Relaxed crystal structures

NaBa3SbO6 (R-3c), relaxed in HSE06:
{"group": "R-3c", "cell": {"a": 10.25, "c": 11.958}, "sites": [["Na", "6a", 0, 0, 0.25], ["Ba", "18e", 0.3501, 0, 0.25], ["Sb", "6b", 0, 0, 0], ["O", "36f", 0.0182, 0.1679, 0.4017]]}

Ba2BiSbO6 (R-3), relaxed in HSE06:
{"group": "R-3", "cell": {"a": 6.066, "c": 14.7}, "sites": [["Ba", "6c", 0, 0, 0.2512], ["Bi", "3a", 0, 0, 0], ["Sb", "3b", 0, 0, 0.5], ["O", "18f", 0.228, 0.3607, 0.0886]]}

Ba2PbWO6 (R-3), relaxed in HSE06:
{"group": "R-3", "cell": {"a": 6.186, "c": 14.582}, "sites": [["Ba", "6c", 0, 0, 0.2543], ["Pb", "3a", 0, 0, 0], ["W", "3b", 0, 0, 0.5], ["O", "18f", 0.2652, 0.386, 0.0905]]}

Ba2PbWO6 (R-3), relaxed in r2SCAN:
{"group": "R-3", "cell": {"a": 6.195, "c": 14.579}, "sites": [["Ba", "6c", 0, 0, 0.2535], ["Pb", "3a", 0, 0, 0], ["W", "3b", 0, 0, 0.5], ["O", "18f", 0.2635, 0.3847, 0.0903]]}

Ba2BiPaO6 (P21/c), relaxed in HSE06:
{"group": "P2_1/n", "cell": {"a": 6.242, "b": 6.273, "c": 8.836, "beta": 90.1}, "sites": [["Ba", "4e", 0.9917, 0.5285, 0.2497], ["Bi", "2a", 0, 0, 0], ["Pa", "2d", 0, 0, 0.5], ["O", "4e", 0.0834, 0.9769, 0.2619], ["O", "4e", 0.7043, 0.7734, 0.047], ["O", "4e", 0.2273, 0.7049, 0.9573]]}

Ba2TaSbO6 (R3), relaxed in r2SCAN:
{"group": "R3", "cell": {"a": 5.99, "c": 15.622}, "sites": [["Ba", "3a", 0, 0, 0.256], ["Ba", "3a", 0, 0, 0.764], ["Sb", "3a", 0, 0, 0.0129], ["Ta", "3a", 0, 0, 0.4979], ["O", "9b", 0.2081, 0.3437, 0.077], ["O", "9b", 0.7652, 0.6411, 0.8906]]}

Ba2HgWO6 (I4/m), relaxed in HSE06:
{"group": "I4/m", "cell": {"a": 5.908, "c": 8.58}, "sites": [["Ba", "4d", 0, 0.5, 0.25], ["Hg", "2a", 0, 0, 0], ["W", "2b", 0, 0, 0.5], ["O", "4e", 0, 0, 0.2768], ["O", "8h", 0.321, 0.2298, 0]]}

Ba2HfPoO6 (R-3), relaxed in r2SCAN:
{"group": "R-3", "cell": {"a": 6.077, "c": 14.781}, "sites": [["Ba", "6c", 0, 0, 0.2503], ["Po", "3a", 0, 0, 0], ["Hf", "3b", 0, 0, 0.5], ["O", "18f", 0.2185, 0.3462, 0.0859]]}

Ba2ThPoO6 (P21/c), relaxed in r2SCAN:
{"group": "P2_1/n", "cell": {"a": 6.29, "b": 6.311, "c": 8.882, "beta": 89.87}, "sites": [["Ba", "4e", 0.9915, 0.527, 0.2495], ["Po", "2a", 0, 0, 0], ["Th", "2d", 0, 0, 0.5], ["O", "4e", 0.084, 0.9788, 0.2473], ["O", "4e", 0.7203, 0.7847, 0.0459], ["O", "4e", 0.2138, 0.7187, 0.9554]]}

Ba4Hf3PoO12 (I4/m), relaxed in r2SCAN:
{"group": "I4/m", "cell": {"a": 5.964, "c": 17.018}, "sites": [["Ba", "8g", 0, 0.5, 0.1284], ["Po", "2a", 0, 0, 0], ["Hf", "2b", 0, 0, 0.5], ["Hf", "4e", 0, 0, 0.2524], ["O", "4e", 0, 0, 0.1308], ["O", "4e", 0, 0, 0.375], ["O", "8h", 0.3045, 0.2146, 0], ["O", "8f", 0.25, 0.25, 0.25]]}

Ba4Hf3PoO12 (I4/m), relaxed in HSE06:
{"group": "I4/m", "cell": {"a": 5.958, "c": 16.992}, "sites": [["Ba", "8g", 0, 0.5, 0.1284], ["Po", "2a", 0, 0, 0], ["Hf", "2b", 0, 0, 0.5], ["Hf", "4e", 0, 0, 0.2523], ["O", "4e", 0, 0, 0.1305], ["O", "4e", 0, 0, 0.3749], ["O", "8h", 0.3042, 0.2137, 0], ["O", "8f", 0.25, 0.25, 0.25]]}

Ba4Hf3PoO12 (R-3), relaxed in HSE06:
{"group": "R-3", "cell": {"a": 5.977, "c": 29.301}, "sites": [["Ba", "6c", 0, 0, 0.1256], ["Ba", "6c", 0, 0, 0.3762], ["Po", "3a", 0, 0, 0], ["Hf", "3b", 0, 0, 0.5], ["Hf", "6c", 0, 0, 0.2477], ["O", "18f", 0.3439, 0.207, 0.0443], ["O", "18f", 0.0008, 0.4759, 0.126]]}

Ba4Hf3PoO12 (P4/mbm), relaxed in HSE06:
{"group": "P4/mbm", "cell": {"a": 5.954, "c": 16.997}, "sites": [["Ba", "4f", 0, 0.5, 0.1338], ["Ba", "4f", 0, 0.5, 0.3777], ["Po", "2a", 0, 0, 0], ["Hf", "2b", 0, 0, 0.5], ["Hf", "4e", 0, 0, 0.2554], ["O", "4e", 0, 0, 0.1332], ["O", "4e", 0, 0, 0.3777], ["O", "4g", 0.1837, 0.6837, 0], ["O", "8k", 0.2554, 0.7554, 0.2556], ["O", "4h", 0.2481, 0.7481, 0.5]]}
